Tetragonal BaAl2Sn2 from first principles

The starting structure is a guess, made by putting other elements into another crystal's structure, and relaxing or resizing it with learned potentials.

Method
PBEsol: plane-wave DFT (GPAW), gave the structure
PET-OMat-S: machine-learned potential, relaxed for itself
TASK: meta-GGA DFT (VASP), at the PBEsol geometry

Computing times, on virtual CPUs of a shared Intel Xeon server
Method | k-points | One run
PBEsol (GPAW) | 9×9×9 | 2.8 min on 2 CPUs
r2SCAN (VASP) | 9×9×9 | not given
TASK (VASP) | 9×9×9 | not given
PET-OMat-S | n/a | under 1 s on 1 CPU
One run is the wall time to compute the 5-atom cell from scratch, at fixed geometry with those k-points, plus any analysis of its bands, orbitals and charges, which differs between methods.

TASK is a meta-GGA for band gaps, whose exchange depends strongly on the kinetic energy density, with LDA correlation. The density of states is a broadened average over interpolated bands, and can be 20% or more from the value at the Fermi level itself.

Structure
The crystal is tetragonal (I4/mmm). Its primitive cell in fractional coordinates:
a, b, c = 4.669, 4.669, 7.003 Å; α, β, γ = 109.47°, 109.47°, 90°
Al 0.75 0.25 0.5
Al 0.25 0.75 0.5
Sn 0.6269 0.6269 0.2538
Sn 0.3731 0.3731 0.7462
Ba 0 0 0

Properties
Formation energy (eV/atom): PBEsol gives −0.319, PET-OMat-S gives −0.295
Volume per atom (Å³): PBEsol gives 26.93, PET-OMat-S gives 28.68
Bulk modulus (GPa): PBEsol gives 44, PET-OMat-S gives 37
Density of states at E_F (states/eV per atom): PBEsol gives 0.35, TASK gives 0.25
Shear modulus (GPa): PBEsol gives 13, PET-OMat-S gives 9
Debye temperature from elasticity (K): PBEsol gives 174, PET-OMat-S gives 151
Highest phonon at Γ (cm⁻¹): PBEsol gives 236, PET-OMat-S gives 230

It has no band gap in PBEsol.

Stability
At 0 K, PBEsol finds no imaginary vibration at the zone centre.